Relaxed crystal structures

NiSi32 (I-43m), no spin, relaxed in r2SCAN+rVV10:
{"group": "I-43m", "cell": {"a": 10.872}, "sites": [["Ni", "2a", 0, 0, 0], ["Si", "12d", 0.25, 0.5, 0], ["Si", "12e", 0.2492, 0, 0], ["Si", "8c", 0.2512, 0.2512, 0.2512], ["Si", "8c", 0.1269, 0.1269, 0.1269], ["Si", "24g", 0.3753, 0.3753, 0.1253]]}

SnGeC2 (I-42d), no spin, relaxed in r2SCAN+rVV10:
{"group": "I-42d", "cell": {"a": 4.809, "c": 9.521}, "sites": [["Sn", "4a", 0, 0, 0], ["Ge", "4b", 0, 0, 0.5], ["C", "8d", 0.2831, 0.25, 0.125]]}
